Relaxed structures: P4/mmm FePt(001) on Cmce Bi2TeO6(010)

4 cells of FePt(001) on 1 of Bi2TeO6(010), with [010] along [100]; the film is strained by −1.5% and −1.7% in the plane and +1.8% along its normal. The learned potential PET-MAD placed the film on the substrate, for up to three pairs of terminations. DFT then relaxed up to 6 Å on each side of the interface, with the rest of the substrate held and the rest of the film rigid, and the same atoms of each slab alone.

The interface (12 Bi, 16 Fe, 36 O, 16 Pt and 6 Te atoms), relaxed in r2SCAN+rVV10:
86
Lattice="5.362 0 0 0 5.3732 0 0 0 53.76" pbc="T T F"
O 1.271 0.973 7.14
O 3.954 1.718 7.138
Bi 2.907 0.309 8.189
Bi 0.225 2.377 8.197
O 5.21 0.562 9.462
O 2.529 2.119 9.465
O 4.227 3.772 10.781
O 1.545 4.286 10.78
Te 5.325 0.004 11.271
Te 2.643 2.679 11.272
O 3.744 1.099 11.738
O 1.063 1.587 11.735
O 2.681 3.08 13.108
O 0 4.98 13.108
Bi 0 2.739 14.123
Bi 2.681 5.321 14.123
O 1.341 1.343 15.428
O 4.021 1.343 15.428
O 1.341 4.03 15.39
O 4.021 4.03 15.39
Bi 0 0.052 16.696
Bi 2.681 2.635 16.696
O 2.681 0.393 17.71
O 0 2.293 17.71
O 1.341 4.03 19.09
O 4.021 4.03 19.09
Te 2.681 0 19.532
Te 0 2.687 19.532
O 1.341 1.343 19.974
O 4.021 1.343 19.974
O 0 3.08 21.354
O 2.681 4.98 21.354
Bi 2.681 2.739 22.368
Bi 0 5.321 22.368
O 1.341 4.03 23.636
O 4.021 4.03 23.636
O 1.341 1.343 23.674
O 4.021 1.343 23.674
Bi 2.681 0.052 24.942
Bi 0 2.635 24.942
O 0 0.393 25.956
O 2.681 2.293 25.956
O 4.289 3.784 27.382
O 1.654 4.306 27.402
Te 0.03 0.002 27.788
Te 2.708 2.686 27.786
O 3.796 1.088 28.208
O 1.138 1.61 28.2
O 2.777 3.105 29.644
O 0.142 4.93 29.597
Bi 2.409 5.137 30.33
Bi 5.148 2.142 31.339
O 1.189 4.704 32.064
O 3.783 4.71 32.051
Fe 3.816 0.706 33.342
Fe 1.16 0.712 33.357
Fe 1.178 3.366 33.38
Fe 3.79 3.383 33.37
Pt 2.488 2.037 35.233
Pt 5.166 2.041 35.218
Pt 2.487 4.73 35.264
Pt 5.167 4.73 35.253
Fe 1.143 0.71 37.13
Fe 3.829 0.71 37.133
Fe 1.144 3.379 37.127
Fe 3.828 3.378 37.129
Pt 2.485 2.046 39.016
Pt 5.166 2.046 39.016
Pt 2.485 4.732 39.016
Pt 5.166 4.732 39.016
Fe 1.145 0.702 40.903
Fe 3.826 0.702 40.903
Fe 1.145 3.389 40.903
Fe 3.826 3.389 40.903
Pt 2.485 2.046 42.79
Pt 5.166 2.046 42.79
Pt 2.485 4.732 42.79
Pt 5.166 4.732 42.79
Fe 1.145 0.702 44.677
Fe 3.826 0.702 44.677
Fe 1.145 3.389 44.677
Fe 3.826 3.389 44.677
Pt 2.485 2.046 46.564
Pt 5.166 2.046 46.564
Pt 2.485 4.732 46.564
Pt 5.166 4.732 46.564

The strained slab of P4/mmm FePt(001) alone (16 Fe and 16 Pt atoms), relaxed in r2SCAN+rVV10:
32
Lattice="5.362 0 0 0 5.3732 0 0 0 26.88" pbc="T T F"
Fe 1.156 0.725 6.848
Fe 3.837 0.725 6.848
Fe 1.156 3.412 6.848
Fe 3.837 3.412 6.848
Pt 2.497 2.069 8.712
Pt 5.178 2.069 8.712
Pt 2.497 4.755 8.712
Pt 5.178 4.755 8.712
Fe 1.156 0.725 10.613
Fe 3.837 0.725 10.613
Fe 1.156 3.412 10.613
Fe 3.837 3.412 10.613
Pt 2.497 2.069 12.496
Pt 5.178 2.069 12.496
Pt 2.497 4.755 12.496
Pt 5.178 4.755 12.496
Fe 1.156 0.725 14.383
Fe 3.837 0.725 14.383
Fe 1.156 3.412 14.383
Fe 3.837 3.412 14.383
Pt 2.497 2.069 16.27
Pt 5.178 2.069 16.27
Pt 2.497 4.755 16.27
Pt 5.178 4.755 16.27
Fe 1.156 0.725 18.157
Fe 3.837 0.725 18.157
Fe 1.156 3.412 18.157
Fe 3.837 3.412 18.157
Pt 2.497 2.069 20.045
Pt 5.178 2.069 20.045
Pt 2.497 4.755 20.045
Pt 5.178 4.755 20.045
